Relaxed point defects in IrSeSn (Pbca)

Each is one defect in a periodic cell, named by the atoms that it adds and removes. Nearby atoms may have rearranged, and its site needn't be the most stable one. Unless it was free, the lattice is the bulk crystal's, which may come from another functional.

One interstitial Sn atom (Ir32Se32Sn33, charge -3, atomic moments summing to 0.9 μB), loosely relaxed in r2SCAN:
97
Lattice="0 12.765 0 -11.8586 6.3825 0 0 6.3825 12.7372" pbc="T T T"
Sn -2.166 4.054 0.045
Sn -3.636 7.267 0.018
Sn -2.118 10.443 0.035
Sn -3.721 13.595 0.06
Ir -10.567 6.354 0.56
Ir -10.594 12.721 0.681
Ir -7.2 15.912 0.698
Ir -7.505 9.463 0.807
Se -6.387 7.146 1.034
Se -5.213 10.359 1.479
Se -5.062 4.039 1.579
Se -0.829 7.223 1.566
Se -11.062 10.406 1.619
Se -6.795 13.604 1.567
Se -0.771 13.602 1.594
Se -11.024 16.811 1.567
Sn -8.728 7.433 2.038
Ir -4.506 6.338 2.411
Ir -1.267 9.541 2.433
Ir -4.712 12.714 2.419
Ir -1.289 3.164 2.471
Sn -9.694 13.572 3.074
Sn -8.147 16.788 3.126
Sn -2.17 5.525 3.249
Sn -3.789 8.755 3.17
Sn -8.192 10.413 3.185
Sn -2.257 11.897 3.166
Sn -3.781 15.077 3.24
Ir -7.245 12.773 3.871
Ir -10.595 15.903 3.854
Ir -10.671 9.605 4.028
Ir -7.35 6.374 4.069
Sn -9.85 19.924 4.469
Se -5.154 5.554 4.729
Se -0.89 8.686 4.734
Se -5.143 11.882 4.718
Se -6.783 15.087 4.742
Se -6.8 8.703 4.788
Se -11.062 11.914 4.77
Se -0.996 15.076 4.769
Se -11.346 18.038 4.969
Ir -1.601 12.801 5.533
Ir -4.669 9.58 5.605
Ir -4.716 15.992 5.635
Ir -1.295 6.402 5.653
Sn -8.1 11.946 6.291
Sn -9.65 15.121 6.25
Sn -3.784 7.211 6.381
Sn -2.268 10.42 6.402
Sn -3.871 13.63 6.407
Sn -2.237 16.799 6.429
Sn -8.017 18.255 6.454
Sn -9.66 8.935 6.586
Ir -10.584 12.779 7.048
Ir -7.184 9.585 7.112
Ir -7.167 15.898 7.078
Ir -10.356 19.157 7.171
Se -0.786 13.604 7.845
Se -0.848 7.275 7.924
Se -5.058 10.433 7.94
Se -6.742 13.615 7.935
Se -5.067 16.814 7.941
Se -10.963 16.862 7.909
Se -11.069 10.544 8.019
Se -6.712 20.025 7.996
Ir -1.264 9.598 8.772
Ir -4.653 12.74 8.818
Ir -1.257 15.94 8.802
Ir -4.623 19.14 8.828
Sn -9.645 13.64 9.425
Sn -8.061 10.418 9.489
Sn -2.125 11.99 9.542
Sn -8.051 16.768 9.507
Sn -9.596 20.011 9.526
Sn -3.72 8.75 9.6
Sn -3.701 15.093 9.567
Sn -2.17 18.303 9.608
Ir -7.193 12.791 10.21
Ir -10.594 16.009 10.171
Ir -7.156 19.15 10.299
Ir -10.535 22.376 10.259
Se -0.857 8.748 11.077
Se -11.026 11.931 11.061
Se -5.057 11.922 11.111
Se -0.783 15.102 11.102
Se -10.991 18.3 11.095
Se -5.007 18.268 11.124
Se -6.723 21.46 11.146
Se -6.714 15.181 11.161
Ir -4.42 16.009 11.887
Ir -4.639 9.597 12.017
Ir -1.21 12.792 11.979
Ir -1.25 19.197 11.988
Sn -8.104 11.808 12.499
Sn -9.836 15.186 12.496
Sn -8.143 18.273 12.679
Sn -9.681 21.482 12.667

One interstitial Ir atom (Ir33Se32Sn32, charge -1), relaxed in r2SCAN:
97
Lattice="0 12.765 0 -11.8586 6.3825 0 0 6.3825 12.7372" pbc="T T T"
Sn -2.165 4.037 0.092
Sn -2.1 10.429 0.09
Sn -3.717 13.641 0.067
Ir -10.636 6.332 0.696
Ir -10.604 12.749 0.704
Ir -7.196 15.933 0.705
Ir -7.529 9.578 0.767
Se -5.313 10.744 1.233
Ir -5.171 8.439 1.44
Se -5.088 4.03 1.625
Se -7.085 7.172 1.616
Se -0.83 7.228 1.616
Se -11.067 10.433 1.605
Se -0.859 13.604 1.608
Se -6.794 13.657 1.606
Se -10.997 16.796 1.59
Ir -1.279 3.152 2.508
Ir -1.202 9.535 2.513
Ir -4.664 12.769 2.469
Ir -4.57 6.194 2.641
Sn -9.75 7.228 3.123
Sn -8.163 10.428 3.148
Sn -9.679 13.597 3.109
Sn -8.105 16.78 3.124
Sn -2.148 5.51 3.31
Sn -2.199 11.891 3.257
Sn -3.745 15.106 3.285
Sn -3.56 8.637 3.401
Ir -7.274 6.376 3.937
Ir -10.623 9.604 3.918
Ir -7.2 12.789 3.902
Ir -10.561 15.969 3.902
Se -5.131 5.483 4.84
Se -6.767 8.694 4.776
Se -0.788 8.708 4.815
Se -11.025 11.906 4.786
Se -5.099 11.88 4.75
Se -6.749 15.09 4.784
Se -0.853 15.081 4.799
Se -11.032 18.273 4.787
Ir -1.25 6.399 5.693
Ir -4.65 9.579 5.667
Ir -1.281 12.769 5.668
Ir -4.66 15.956 5.688
Sn -9.666 8.719 6.291
Sn -8.096 11.91 6.303
Sn -9.652 15.104 6.303
Sn -8.119 18.285 6.322
Sn -3.741 7.203 6.438
Sn -3.754 13.579 6.426
Sn -2.18 10.405 6.455
Sn -2.179 16.786 6.456
Ir -7.186 9.536 7.075
Ir -10.563 12.739 7.082
Ir -7.189 15.918 7.092
Ir -10.588 19.112 7.077
Se -10.988 10.429 7.95
Se -11.013 16.807 7.946
Se -0.818 7.231 7.977
Se -5.088 10.421 7.956
Se -6.754 13.613 7.964
Se -0.824 13.615 7.96
Se -5.082 16.809 7.965
Se -6.763 19.991 7.959
Ir -1.262 9.548 8.842
Ir -4.651 12.728 8.829
Ir -1.229 15.922 8.832
Ir -4.647 19.138 8.82
Sn -8.081 10.421 9.467
Sn -9.658 13.624 9.477
Sn -8.078 16.765 9.518
Sn -9.649 19.984 9.465
Sn -3.739 8.736 9.615
Sn -2.162 11.917 9.612
Sn -3.702 15.101 9.557
Sn -2.162 18.29 9.628
Ir -10.602 15.989 10.234
Ir -10.547 22.362 10.239
Ir -7.194 12.797 10.259
Ir -7.187 19.165 10.276
Se -0.834 8.729 11.143
Se -11.022 11.912 11.123
Se -5.097 11.912 11.13
Se -0.77 15.105 11.138
Se -10.997 18.287 11.129
Se -5.013 18.326 11.083
Se -6.742 21.481 11.146
Se -6.738 15.17 11.184
Ir -4.446 16.081 11.88
Ir -4.645 9.618 12.036
Ir -1.229 12.778 12.016
Ir -1.251 19.185 12.031
Sn -8.179 11.867 12.585
Sn -3.616 13.619 12.58
Sn -9.809 15.094 12.647
Sn -8.173 18.336 12.647
Sn -9.671 21.487 12.654

One interstitial Ir atom (Ir33Se32Sn32, charge -3), relaxed in r2SCAN:
97
Lattice="0 12.765 0 -11.8586 6.3825 0 0 6.3825 12.7372" pbc="T T T"
Sn -2.176 4.047 0.066
Sn -3.43 7.339 0.117
Sn -2.109 10.441 0.069
Sn -3.742 13.605 0.072
Ir -10.639 6.339 0.707
Ir -10.565 12.746 0.707
Ir -7.207 15.924 0.739
Ir -7.412 9.548 0.797
Se -5.15 10.409 1.503
Se -5.103 4.075 1.582
Se -0.77 7.238 1.63
Se -11.049 10.425 1.594
Se -6.765 13.614 1.598
Se -0.857 13.632 1.602
Se -11.023 16.803 1.6
Se -7.167 7.314 1.844
Ir -4.627 6.399 2.39
Ir -1.298 3.183 2.489
Ir -1.268 9.554 2.493
Ir -4.662 12.743 2.46
Sn -9.663 13.609 3.123
Sn -9.772 7.205 3.163
Sn -3.809 8.791 3.2
Sn -8.155 10.437 3.154
Sn -3.773 15.123 3.232
Sn -8.125 16.806 3.158
Sn -2.213 5.556 3.252
Sn -2.202 11.922 3.255
Ir -10.629 9.609 3.906
Ir -7.204 12.791 3.908
Ir -10.591 15.964 3.906
Ir -7.304 6.388 4.092
Se -5.099 5.581 4.724
Se -6.802 8.719 4.835
Se -0.858 8.725 4.788
Se -11.037 11.922 4.768
Se -5.094 11.908 4.755
Se -6.759 15.102 4.786
Se -0.86 15.104 4.784
Se -11.049 18.262 4.8
Ir -4.668 9.602 5.647
Ir -4.657 16.007 5.625
Ir -1.287 6.416 5.656
Ir -1.277 12.793 5.661
Sn -9.664 8.745 6.293
Sn -8.074 11.963 6.346
Sn -9.658 15.11 6.296
Sn -3.76 7.232 6.412
Sn -3.738 13.638 6.369
Sn -2.185 16.811 6.44
Sn -8.119 18.292 6.394
Sn -2.2 10.429 6.451
Ir -7.183 9.576 7.112
Ir -10.582 12.75 7.057
Ir -7.19 15.931 7.091
Ir -10.579 19.131 7.077
Se -10.983 10.449 7.946
Se -11.033 16.817 7.939
Se -5.074 16.819 7.937
Se -0.829 7.239 7.954
Se -5.054 10.454 7.956
Se -6.706 13.6 8
Se -0.807 13.633 7.957
Se -6.746 20.026 7.99
Ir -4.486 12.746 8.686
Ir -1.265 9.554 8.843
Ir -1.22 15.941 8.821
Ir -4.637 19.132 8.83
Sn -8.145 16.835 9.443
Sn -8.099 10.452 9.51
Sn -9.703 13.648 9.47
Sn -3.674 15.089 9.543
Sn -9.642 20.011 9.467
Sn -3.738 8.738 9.623
Sn -2.149 11.933 9.625
Sn -2.162 18.298 9.622
Ir -10.615 16.007 10.233
Ir -10.554 22.371 10.242
Ir -7.367 12.829 10.276
Ir -7.185 19.175 10.282
Se -0.832 8.731 11.146
Se -11.027 11.922 11.134
Se -5.073 11.902 11.088
Se -0.769 15.107 11.129
Se -6.735 15.261 11.11
Se -10.965 18.299 11.126
Se -5.024 18.273 11.129
Se -6.749 21.48 11.168
Ir -4.413 16.019 11.88
Ir -4.649 9.587 12.043
Ir -1.174 12.781 12.031
Ir -1.26 19.19 12.033
Ir -5.934 13.577 12.625
Sn -9.734 15.086 12.641
Sn -8.133 11.884 12.666
Sn -8.113 18.296 12.677
Sn -9.663 21.496 12.661

One interstitial Ir atom (Ir33Se32Sn32, charge +2, atomic moments summing to 2.6 μB), relaxed in r2SCAN:
97
Lattice="0 12.765 0 -11.8586 6.3825 0 0 6.3825 12.7372" pbc="T T T"
Sn -2.155 4.042 0.071
Sn -2.142 10.445 0.071
Sn -3.731 13.616 0.092
Sn -3.393 7.357 0.232
Ir -10.605 6.356 0.698
Ir -7.233 9.582 0.685
Ir -10.563 12.733 0.7
Ir -7.193 15.922 0.712
Se -5.094 4.057 1.59
Se -0.746 7.232 1.64
Se -11.018 10.427 1.59
Se -5.11 10.462 1.593
Se -6.756 13.633 1.599
Se -0.841 13.629 1.596
Se -11.023 16.814 1.59
Se -7.046 7.336 1.828
Ir -4.641 6.388 2.417
Ir -1.268 3.171 2.479
Ir -1.267 9.549 2.479
Ir -4.657 12.748 2.479
Sn -9.762 7.212 3.147
Sn -8.133 10.446 3.134
Sn -9.665 13.615 3.124
Sn -8.115 16.794 3.139
Sn -2.184 5.536 3.266
Sn -3.764 8.758 3.273
Sn -2.183 11.926 3.264
Sn -3.749 15.127 3.258
Ir -10.603 9.608 3.893
Ir -7.188 12.799 3.889
Ir -10.598 15.981 3.888
Ir -7.246 6.397 4.014
Se -5.087 5.555 4.749
Se -6.788 8.727 4.816
Se -0.845 8.727 4.782
Se -11.028 11.918 4.769
Se -5.092 11.918 4.783
Se -6.757 15.105 4.775
Se -0.842 15.109 4.783
Se -11.044 18.276 4.793
Ir -1.272 6.42 5.659
Ir -4.67 9.608 5.668
Ir -1.271 12.797 5.672
Ir -4.659 15.994 5.656
Sn -9.682 8.736 6.299
Sn -8.108 11.929 6.295
Sn -9.68 15.109 6.283
Sn -8.129 18.307 6.336
Sn -3.753 7.23 6.432
Sn -2.191 10.426 6.445
Sn -3.747 13.625 6.43
Sn -2.182 16.811 6.441
Ir -7.189 9.565 7.088
Ir -10.593 12.741 7.065
Ir -7.2 15.936 7.066
Ir -10.594 19.122 7.085
Se -11.02 10.439 7.949
Se -6.75 13.617 7.935
Se -11.05 16.811 7.936
Se -0.836 7.243 7.955
Se -5.077 10.436 7.964
Se -0.834 13.632 7.965
Se -5.092 16.818 7.951
Se -6.751 20.018 7.966
Ir -1.27 9.55 8.847
Ir -4.636 12.746 8.828
Ir -1.253 15.938 8.846
Ir -4.659 19.118 8.848
Sn -8.198 16.898 9.366
Sn -8.11 10.42 9.474
Sn -9.697 13.627 9.455
Sn -9.671 20.022 9.471
Sn -3.738 8.719 9.622
Sn -2.151 11.932 9.628
Sn -3.726 15.124 9.597
Sn -2.168 18.31 9.613
Ir -7.224 12.821 10.216
Ir -10.598 15.998 10.241
Ir -7.191 19.183 10.26
Ir -10.575 22.392 10.256
Se -0.835 8.725 11.142
Se -5.084 11.803 11.063
Se -11.027 11.93 11.126
Se -0.795 15.115 11.141
Se -6.795 15.232 11.087
Se -10.979 18.292 11.127
Se -5.052 18.304 11.143
Se -6.759 21.473 11.153
Ir -4.65 9.585 12.033
Ir -1.189 12.796 12.025
Ir -4.64 16.018 12.011
Ir -1.262 19.191 12.028
Ir -5.883 13.518 12.561
Sn -9.714 15.114 12.646
Sn -8.165 11.866 12.653
Sn -8.101 18.347 12.665
Sn -9.674 21.499 12.665

One interstitial Ir atom (Ir33Se32Sn32, charge -2, atomic moments summing to 0.9 μB), loosely relaxed in r2SCAN:
97
Lattice="0 12.765 0 -11.8586 6.3825 0 0 6.3825 12.7372" pbc="T T T"
Sn -2.175 4.037 0.093
Sn -2.108 10.425 0.083
Sn -3.717 13.636 0.072
Ir -10.628 6.33 0.699
Ir -10.599 12.752 0.708
Ir -7.204 15.931 0.706
Ir -7.543 9.573 0.764
Se -5.318 10.775 1.224
Ir -5.175 8.479 1.434
Se -5.093 4.052 1.609
Se -7.064 7.179 1.628
Se -0.83 7.231 1.614
Se -11.07 10.432 1.604
Se -0.852 13.602 1.61
Se -6.786 13.661 1.61
Se -11.003 16.796 1.589
Ir -1.281 3.151 2.507
Ir -1.211 9.538 2.511
Ir -4.657 12.788 2.487
Ir -4.526 6.199 2.63
Sn -9.741 7.227 3.127
Sn -8.163 10.427 3.144
Sn -9.673 13.599 3.11
Sn -8.11 16.787 3.127
Sn -2.131 5.513 3.312
Sn -2.2 11.894 3.26
Sn -3.753 15.127 3.279
Sn -3.586 8.643 3.397
Ir -10.63 9.602 3.918
Ir -7.196 12.789 3.907
Ir -10.566 15.966 3.901
Ir -7.294 6.378 3.959
Se -5.126 5.491 4.821
Se -6.769 8.701 4.771
Se -0.799 8.706 4.811
Se -11.016 11.907 4.787
Se -5.095 11.875 4.755
Se -6.756 15.095 4.786
Se -0.862 15.077 4.798
Se -11.033 18.272 4.789
Ir -1.241 6.395 5.699
Ir -4.654 9.575 5.676
Ir -1.282 12.763 5.672
Ir -4.665 15.961 5.684
Sn -9.668 8.713 6.287
Sn -8.091 11.91 6.304
Sn -9.657 15.106 6.303
Sn -8.116 18.282 6.331
Sn -3.74 7.194 6.43
Sn -3.756 13.58 6.419
Sn -2.188 10.4 6.456
Sn -2.184 16.787 6.453
Ir -7.196 9.533 7.079
Ir -10.556 12.738 7.086
Ir -7.197 15.913 7.1
Ir -10.588 19.106 7.082
Se -10.989 10.427 7.946
Se -11.02 16.802 7.948
Se -0.814 7.228 7.983
Se -5.095 10.415 7.962
Se -6.747 13.61 7.963
Se -0.821 13.612 7.963
Se -5.087 16.809 7.963
Se -6.759 19.992 7.96
Ir -1.271 9.545 8.842
Ir -4.645 12.719 8.822
Ir -1.228 15.918 8.826
Ir -4.643 19.135 8.816
Sn -8.084 10.421 9.471
Sn -9.652 13.624 9.482
Sn -3.696 15.088 9.535
Sn -8.075 16.76 9.528
Sn -9.645 19.979 9.467
Sn -3.744 8.73 9.617
Sn -2.162 11.914 9.615
Sn -2.166 18.283 9.636
Ir -10.605 15.987 10.235
Ir -10.549 22.356 10.234
Ir -7.191 12.794 10.257
Ir -7.185 19.164 10.275
Se -0.839 8.728 11.146
Se -11.014 11.909 11.126
Se -5.094 11.907 11.128
Se -0.773 15.102 11.134
Se -10.996 18.286 11.132
Se -5.011 18.328 11.089
Se -6.75 21.479 11.147
Se -6.723 15.169 11.189
Ir -4.422 16.071 11.816
Ir -4.652 9.606 12.033
Ir -1.232 12.775 12.018
Ir -1.248 19.181 12.034
Sn -8.157 11.882 12.599
Sn -3.63 13.622 12.597
Sn -9.813 15.091 12.648
Sn -8.165 18.335 12.649
Sn -9.674 21.489 12.653

One interstitial Se atom (Ir32Se33Sn32, charge +2), loosely relaxed in r2SCAN:
97
Lattice="0 12.765 0 -11.8586 6.3825 0 0 6.3825 12.7372" pbc="T T T"
Sn -2.208 4.061 0.043
Sn -3.777 7.246 0.06
Sn -2.213 10.441 0.053
Sn -3.768 13.616 0.08
Ir -7.213 9.538 0.636
Ir -10.633 12.753 0.627
Ir -10.628 6.368 0.674
Ir -7.239 15.942 0.7
Se -0.889 7.261 1.548
Se -11.077 10.417 1.503
Se -6.802 13.629 1.529
Se -5.135 4.062 1.586
Se -6.782 7.254 1.552
Se -5.129 10.44 1.57
Se -0.876 13.628 1.577
Se -11.079 16.838 1.562
Ir -1.32 3.173 2.431
Ir -4.707 6.375 2.46
Ir -1.312 9.57 2.46
Ir -4.733 12.75 2.482
Sn -9.772 13.752 2.912
Sn -8.131 10.352 2.961
Sn -9.711 7.22 3.065
Sn -8.148 16.847 3.09
Sn -2.253 5.552 3.21
Sn -2.245 11.939 3.247
Sn -3.791 15.125 3.239
Sn -3.801 8.755 3.261
Ir -10.64 9.565 3.79
Ir -7.316 12.854 3.766
Ir -7.236 6.457 3.859
Ir -10.639 16.024 3.872
Se -11.382 11.955 4.398
Se -0.869 15.115 4.738
Se -6.799 15.154 4.729
Se -11.07 18.321 4.742
Se -5.14 5.572 4.763
Se -6.82 8.774 4.787
Se -0.9 8.761 4.762
Se -5.23 11.95 4.797
Se -9.033 11.912 5.204
Ir -1.385 6.467 5.64
Ir -1.306 12.816 5.636
Ir -4.698 16.021 5.633
Ir -4.715 9.637 5.671
Sn -8.16 18.364 6.244
Sn -9.69 8.748 6.25
Sn -9.692 15.199 6.283
Sn -3.793 7.272 6.437
Sn -2.216 10.448 6.432
Sn -3.775 13.633 6.392
Sn -2.215 16.841 6.417
Ir -7.215 16.027 7.024
Ir -10.626 19.153 7.035
Ir -7.171 9.494 7.181
Ir -10.487 12.828 7.167
Sn -8.004 11.927 7.522
Se -0.819 7.255 7.932
Se -11.031 10.458 7.929
Se -0.86 13.652 7.929
Se -11.058 16.855 7.93
Se -5.084 16.869 7.931
Se -5.05 10.425 7.99
Se -6.568 13.897 8.041
Se -6.773 19.983 7.952
Ir -1.271 9.571 8.828
Ir -1.272 15.964 8.809
Ir -4.664 19.139 8.842
Ir -4.623 12.763 8.872
Sn -8.151 16.832 9.437
Sn -9.71 19.991 9.434
Sn -3.727 8.729 9.63
Sn -2.17 11.935 9.599
Sn -9.727 13.666 9.57
Sn -3.727 15.153 9.623
Sn -2.175 18.339 9.595
Sn -8.116 10.235 9.734
Ir -7.232 12.783 10.242
Ir -10.62 16.022 10.238
Ir -7.218 19.167 10.238
Ir -10.627 22.365 10.238
Se -0.865 8.743 11.127
Se -11.071 11.917 11.121
Se -5.101 11.913 11.139
Se -6.783 15.111 11.103
Se -0.872 15.121 11.117
Se -11.064 18.315 11.085
Se -5.102 18.297 11.129
Se -6.723 21.395 11.205
Ir -4.675 9.612 12.03
Ir -1.295 12.817 11.997
Ir -4.685 15.995 12.005
Ir -1.294 19.194 12.015
Sn -9.713 15.121 12.63
Sn -8.156 18.291 12.606
Sn -9.729 21.522 12.634
Sn -8.148 11.934 12.67

One interstitial Se atom (Ir32Se33Sn32, charge +4), loosely relaxed in r2SCAN:
97
Lattice="0 12.765 0 -11.8586 6.3825 0 0 6.3825 12.7372" pbc="T T T"
Sn -2.164 3.999 0.052
Sn -3.715 13.639 0.088
Ir -10.584 6.371 0.676
Ir -7.195 9.549 0.719
Ir -10.588 12.726 0.681
Ir -7.204 15.946 0.706
Se -5.285 10.684 1.47
Se -5.1 4.045 1.594
Se -6.77 7.231 1.587
Se -0.796 7.201 1.558
Se -3.499 8.929 1.613
Se -11.01 10.419 1.566
Se -0.821 13.622 1.575
Se -6.791 13.66 1.611
Se -11.018 16.845 1.555
Ir -1.29 9.581 2.415
Ir -1.25 3.132 2.452
Ir -4.636 6.297 2.463
Ir -4.668 12.751 2.487
Sn -9.671 7.251 3.086
Sn -8.131 10.43 3.145
Sn -9.677 13.624 3.091
Sn -8.098 16.821 3.106
Sn -2.14 5.461 3.192
Sn -2.18 11.963 3.263
Sn -3.733 15.125 3.28
Ir -10.588 16.016 3.835
Ir -7.18 6.424 3.879
Ir -10.602 9.618 3.87
Ir -7.198 12.799 3.893
Sn -3.392 8.13 4.095
Se -11.054 11.938 4.748
Se -11.018 18.328 4.746
Se -5.132 5.511 4.81
Se -6.74 8.736 4.772
Se -0.754 8.818 4.813
Se -5.113 11.893 4.801
Se -6.773 15.104 4.769
Se -0.827 15.117 4.774
Ir -1.339 6.485 5.601
Ir -1.267 12.819 5.648
Ir -4.671 15.984 5.666
Ir -4.668 9.588 5.78
Sn -9.682 8.738 6.277
Sn -8.128 11.917 6.294
Sn -9.671 15.121 6.282
Sn -8.121 18.306 6.29
Sn -3.759 13.61 6.43
Sn -2.196 16.818 6.415
Sn -2.193 10.486 6.49
Sn -3.807 7.163 6.677
Ir -10.628 12.755 7.034
Ir -7.211 9.542 7.082
Ir -7.2 15.928 7.059
Ir -10.6 19.13 7.05
Se -0.843 7.265 7.935
Se -11.037 10.448 7.928
Se -6.774 13.621 7.937
Se -0.834 13.639 7.944
Se -11.026 16.824 7.934
Se -5.124 10.422 8.015
Se -5.119 16.791 7.98
Se -6.802 20 7.989
Ir -1.267 9.554 8.838
Ir -4.67 12.732 8.823
Ir -1.273 15.949 8.819
Ir -4.691 19.092 8.917
Sn -9.676 13.63 9.436
Sn -8.132 10.419 9.461
Sn -8.107 16.805 9.471
Sn -9.687 20.002 9.452
Sn -2.175 11.926 9.585
Sn -3.741 15.097 9.58
Sn -2.168 18.326 9.584
Sn -3.746 8.724 9.665
Ir -7.216 12.797 10.232
Ir -10.585 15.996 10.229
Ir -10.598 22.381 10.233
Ir -7.199 19.17 10.274
Se -5.175 11.793 11.041
Se -0.817 8.742 11.121
Se -10.992 11.94 11.103
Se -6.758 15.094 11.142
Se -0.816 15.068 11.092
Se -11.012 18.291 11.112
Se -5.092 18.309 11.177
Se -6.785 21.477 11.153
Ir -4.672 9.583 12.042
Ir -1.26 12.766 11.998
Ir -4.634 15.983 12.003
Ir -1.226 19.241 11.982
Sn -8.116 11.929 12.645
Sn -3.789 13.35 12.583
Sn -9.677 15.12 12.628
Sn -2.055 16.892 12.565
Sn -8.132 18.324 12.65
Sn -9.68 21.497 12.634

One interstitial Se atom (Ir32Se33Sn32, charge -2), loosely relaxed in r2SCAN:
97
Lattice="0 12.765 0 -11.8586 6.3825 0 0 6.3825 12.7372" pbc="T T T"
Sn -2.142 4.017 0.067
Sn -2.093 10.412 0.082
Sn -3.68 13.656 0.066
Ir -10.635 6.328 0.697
Ir -10.571 12.744 0.711
Ir -7.205 15.968 0.723
Ir -7.46 9.475 0.852
Se -5.504 11.205 0.926
Se -5.071 8.884 1.53
Se -5.048 4.075 1.556
Se -0.797 7.243 1.578
Se -11.04 10.436 1.61
Se -0.845 13.61 1.608
Se -11 16.804 1.597
Se -6.957 6.986 1.688
Se -6.823 13.738 1.66
Ir -4.442 6.33 2.328
Ir -1.265 3.163 2.489
Ir -1.221 9.553 2.491
Ir -4.655 12.85 2.493
Sn -9.772 7.238 3.138
Sn -9.684 13.598 3.122
Sn -2.128 5.531 3.249
Sn -8.155 10.404 3.188
Sn -8.142 16.803 3.156
Sn -2.219 11.91 3.251
Sn -3.729 15.171 3.288
Sn -3.491 8.606 3.522
Ir -10.642 9.611 3.922
Ir -7.208 12.795 3.919
Ir -10.585 15.964 3.903
Ir -7.455 6.398 4.047
Se -5.165 5.563 4.686
Se -5.107 11.873 4.742
Se -6.823 8.663 4.808
Se -0.801 8.719 4.826
Se -11.037 11.913 4.785
Se -6.766 15.113 4.798
Se -0.87 15.084 4.797
Se -11.07 18.275 4.798
Ir -1.273 6.406 5.676
Ir -4.659 9.555 5.686
Ir -1.315 12.769 5.674
Ir -4.664 15.992 5.666
Sn -9.685 8.7 6.292
Sn -8.109 11.902 6.312
Sn -9.662 15.103 6.308
Sn -3.79 7.147 6.407
Sn -3.783 13.598 6.408
Sn -2.195 16.797 6.442
Sn -8.148 18.26 6.376
Sn -2.203 10.409 6.475
Ir -7.21 9.534 7.098
Ir -10.579 12.736 7.08
Ir -7.199 15.904 7.115
Ir -10.613 19.095 7.099
Se -11 10.425 7.949
Se -0.835 7.221 7.972
Se -5.103 10.403 7.963
Se -6.754 13.596 7.961
Se -0.843 13.612 7.962
Se -11.018 16.794 7.965
Se -5.093 16.807 7.953
Se -6.783 19.978 7.979
Ir -4.649 12.71 8.817
Ir -1.237 15.919 8.83
Ir -4.66 19.119 8.791
Ir -1.265 9.531 8.85
Sn -8.094 10.399 9.482
Sn -9.654 13.6 9.478
Sn -3.692 15.073 9.546
Sn -9.643 19.964 9.469
Sn -3.742 8.707 9.597
Sn -2.16 11.908 9.607
Sn -8.047 16.728 9.554
Sn -2.173 18.279 9.627
Ir -10.55 22.346 10.238
Ir -7.202 12.763 10.252
Ir -10.57 15.961 10.254
Ir -7.182 19.131 10.303
Se -0.819 8.705 11.139
Se -11.012 11.894 11.126
Se -5.1 11.866 11.097
Se -0.768 15.081 11.131
Se -10.962 18.263 11.13
Se -4.983 18.303 11.078
Se -6.702 15.091 11.227
Se -6.754 21.458 11.164
Ir -4.382 15.944 11.905
Ir -4.646 9.587 12.004
Ir -1.181 12.757 11.984
Ir -1.243 19.169 12.023
Sn -8.168 11.891 12.609
Sn -3.61 13.47 12.639
Sn -9.761 15.075 12.674
Sn -8.166 18.29 12.658
Sn -9.663 21.494 12.657

One interstitial Se atom (Ir32Se33Sn32, charge -4), loosely relaxed in r2SCAN:
97
Lattice="0 12.765 0 -11.8586 6.3825 0 0 6.3825 12.7372" pbc="T T T"
Se -0.1 3.132 0.038
Sn -2.445 4.234 0.076
Sn -3.761 7.251 0.076
Sn -2.205 10.408 0.059
Sn -3.778 13.623 0.062
Ir -7.124 9.552 0.732
Ir -10.554 12.824 0.732
Ir -7.193 15.911 0.708
Ir -10.323 6.298 0.881
Se -0.811 13.483 1.549
Se -5.134 4.028 1.626
Se -6.71 7.234 1.62
Se -0.829 7.279 1.551
Se -5.04 10.428 1.603
Se -6.756 13.598 1.592
Se -10.961 16.821 1.64
Se -10.976 10.64 1.933
Ir -1.438 3.123 2.334
Ir -1.256 9.557 2.449
Ir -4.622 6.352 2.493
Ir -4.665 12.72 2.493
Sn -8.026 10.403 3.145
Sn -9.641 13.632 3.145
Sn -8.111 16.809 3.126
Sn -2.157 5.517 3.208
Sn -9.613 7.256 3.213
Sn -2.148 11.943 3.221
Sn -3.712 8.728 3.273
Sn -3.763 15.068 3.251
Ir -7.15 6.391 3.923
Ir -7.177 12.793 3.902
Ir -10.578 15.971 3.943
Ir -10.331 9.602 4.131
Se -0.833 8.697 4.748
Se -0.755 15.141 4.679
Se -5.052 5.509 4.79
Se -6.732 8.692 4.798
Se -10.93 11.906 4.841
Se -5.087 11.902 4.789
Se -6.76 15.103 4.782
Se -11.004 18.289 4.818
Ir -1.248 6.358 5.59
Ir -1.265 12.802 5.623
Ir -4.658 9.593 5.659
Ir -4.643 15.967 5.662
Sn -2.209 10.457 6.334
Sn -8.132 11.92 6.297
Sn -8.126 18.287 6.305
Sn -3.73 7.215 6.447
Sn -9.657 8.68 6.425
Sn -3.727 13.606 6.436
Sn -9.723 15.147 6.387
Sn -2.128 16.744 6.361
Ir -7.205 9.548 7.089
Ir -10.61 12.774 7.147
Ir -7.205 15.923 7.073
Ir -10.596 19.087 7.13
Se -0.938 7.233 7.886
Se -0.841 13.601 7.945
Se -11.025 10.447 8.003
Se -5.123 10.445 7.952
Se -6.788 13.619 7.957
Se -5.1 16.793 7.953
Se -6.792 20.001 7.951
Se -11.105 16.742 8.066
Ir -1.549 9.535 8.637
Ir -4.671 12.756 8.837
Ir -1.277 15.916 8.802
Ir -4.714 19.096 8.824
Sn -8.134 10.428 9.483
Sn -8.084 16.805 9.481
Sn -9.693 19.988 9.505
Sn -3.845 8.715 9.606
Sn -2.213 11.894 9.567
Sn -9.708 13.558 9.574
Sn -3.742 15.109 9.615
Sn -2.247 18.254 9.554
Ir -7.215 19.168 10.246
Ir -7.199 12.79 10.253
Ir -10.587 22.367 10.288
Ir -10.387 15.972 10.401
Se -0.831 8.434 10.737
Se -5.114 11.922 11.137
Se -6.732 15.106 11.132
Se -0.84 15.113 11.118
Se -5.126 18.288 11.139
Se -6.808 21.471 11.137
Se -10.991 18.314 11.158
Se -11.065 11.914 11.275
Ir -1.506 19.096 11.884
Ir -4.737 9.598 12.02
Ir -1.315 12.84 11.982
Ir -4.655 15.973 12.031
Sn -8.038 11.891 12.674
Sn -9.448 14.949 12.702
Sn -8.116 18.282 12.672
Sn -9.669 21.531 12.671
